Relaxed structures from a DFT study of the gas-phase oxidative addition Co(CO)2(NO) + NH3 → CoH(NH2)(CO)2(NO)

They can include metastable forms and fragments. Learned potentials proposed many of the starting structures.

A free molecule (2 C, 1 Co, 3 H, 2 N and 3 O atoms, singlet), relaxed in ωB97X-D3(BJ):
11
pbc="F F F"
Co 0.266 0.006 -0.158
C 1.095 -0.653 1.313
O 1.682 -1.036 2.205
C 0.114 0.823 -1.801
O 0.105 1.338 -2.811
H 1.488 -0.584 -0.819
N -0.749 1.245 0.75
H -1.436 1.835 0.302
H -0.976 1.17 1.731
N -0.765 -1.586 -0.658
O -0.826 -2.559 -0.053

A free molecule (2 C, 1 Co, 3 H, 2 N and 3 O atoms, triplet), relaxed in ωB97X-D3(BJ):
11
pbc="F F F"
Co 0.393 0.054 -0.152
C 1.343 -0.459 1.324
O 2 -0.75 2.202
C 0.126 0.76 -1.811
O 0.04 1.22 -2.844
H 1.664 -0.411 -0.827
N -0.807 1.132 0.734
H -1.002 1.067 1.723
H -1.561 1.63 0.283
N -0.697 -1.729 -0.43
O -1.498 -2.514 -0.201

The reactants' complex (2 C, 1 Co, 3 H, 2 N and 3 O atoms, singlet), relaxed in ωB97X-D3(BJ):
11
pbc="F F F"
Co -0.397 -0.35 -0.101
C 0.006 -0.487 -1.889
O 0.19 -0.622 -3.007
C 0.5 -1.777 0.63
O 0.991 -2.709 1.069
N -2.029 -0.092 0.352
O -3.164 0.026 0.635
N 0.83 1.283 0.494
H 0.772 1.405 1.5
H 1.809 1.184 0.252
H 0.492 2.139 0.066
